Relaxed structures: GaAs0.875P0.125/In0.6875Ga0.3125P on GaAs(110)

Each layer is strained to the substrate's lattice, and an alloy is one quasirandom cell.

A superlattice of the two layers (As28Ga42In22P36), relaxed in r2SCAN:
128
Lattice="7.9917 0 0 0 11.302 0 0 0 32.2948" pbc="T T T"
Ga 7.99 -0.001 0.879
Ga 3.997 5.78 0.905
As 2.003 9.892 0.944
As 5.988 9.89 0.927
Ga 3.996 0 0.985
As 1.989 4.372 1.024
As 6.001 4.382 1.025
Ga 7.989 5.791 1
As 7.981 1.447 2.879
Ga 5.993 2.886 2.949
As 4.003 7.152 2.939
As 4.004 1.457 2.956
Ga 1.996 2.87 2.957
As 7.983 7.162 3.013
Ga 2.001 8.548 2.976
Ga 5.988 8.585 3.008
Ga 7.942 0.036 4.902
Ga 3.996 5.697 4.907
As 2.006 9.987 4.945
P 5.981 9.981 4.943
Ga 4.04 0.076 4.986
As 2.004 4.274 4.953
As 5.987 4.275 4.953
Ga -0.001 5.684 4.956
P 4.005 1.466 6.918
As 7.983 1.467 6.894
Ga 2.045 2.832 6.925
Ga 5.947 2.844 6.932
As 4.003 7.137 6.887
As 7.983 7.141 6.907
Ga 1.998 8.539 6.911
Ga 5.992 8.576 6.872
Ga 3.999 0.09 8.851
Ga 7.988 0.054 8.886
As 2.005 4.292 8.904
As 5.987 4.295 8.901
Ga 4.002 5.724 8.889
Ga 7.985 5.712 8.884
As 2.007 9.962 8.897
As 5.984 9.956 8.907
As 4.004 1.466 10.871
As 7.982 1.46 10.887
Ga 1.998 2.87 10.904
Ga 5.992 2.883 10.892
As 4.002 7.139 10.887
As 7.985 7.141 10.874
Ga 2.004 8.547 10.897
Ga 5.987 8.579 10.957
Ga 0.001 5.696 12.84
Ga 7.943 0.019 12.87
Ga 4.04 0.058 12.874
As 2.002 4.284 12.897
As 5.989 4.294 12.884
Ga 3.994 5.704 12.861
As 2.006 9.974 12.885
P 5.982 9.967 12.915
P 4.01 1.474 14.771
As 7.977 1.46 14.84
Ga 5.949 2.831 14.845
As 4.004 7.148 14.822
As 7.982 7.163 14.766
Ga 2.043 2.815 14.862
Ga 1.998 8.527 14.853
Ga 5.991 8.563 14.859
P 2.004 4.108 16.833
P 5.986 4.073 16.828
In 7.97 5.601 16.843
P 2.009 9.782 16.828
In 4.02 11.271 16.824
In 4.017 5.627 16.958
P 5.977 9.692 16.951
In 7.965 11.24 16.978
P 7.899 7.053 18.903
P 3.99 1.283 18.963
In 1.996 2.785 18.993
In 5.994 2.77 18.998
In 2.003 8.439 18.974
Ga 5.997 8.414 18.989
P 4.092 7.02 19.088
P 0.003 1.243 19.159
P 2.101 4.328 21
P 5.894 4.298 21.013
In 7.978 5.701 21.018
P 6.093 9.714 21.018
In 4.015 11.153 21.026
Ga 4.015 5.707 21.053
P 1.9 9.792 21.114
Ga 7.975 11.156 21.073
P 7.98 1.247 22.978
In 1.991 2.788 23.012
In 5.999 2.785 23.017
P 3.998 7.106 22.981
Ga 1.997 8.427 23.037
Ga 5.998 8.423 23.042
P 4.003 1.307 23.063
P 0.002 7.154 23.073
P 2.007 9.7 25.019
P 1.991 4.184 25.114
P 6.004 4.153 25.115
In 4.015 5.685 25.12
In 7.977 5.679 25.116
P 5.983 9.619 25.122
In 4.017 11.177 25.118
In 7.971 11.178 25.125
P 3.992 1.273 27.209
In 1.994 2.779 27.209
In 5.999 2.768 27.221
P 7.898 7.069 27.202
In 2.005 8.434 27.204
Ga 5.997 8.416 27.197
P 0.004 1.217 27.307
P 4.096 7.024 27.297
P 2.102 4.321 29.212
P 5.894 4.28 29.243
P 6.089 9.724 29.203
Ga 4.019 5.698 29.263
In 7.977 5.69 29.298
P 1.904 9.8 29.33
In 4.016 11.171 29.298
Ga 7.977 11.161 29.259
P 7.986 1.25 31.177
In 1.989 2.805 31.228
P 3.996 7.093 31.21
Ga 5.997 8.433 31.214
In 6 2.794 31.262
Ga 1.997 8.437 31.255
P 3.995 1.311 31.358
P 0.001 7.143 31.37
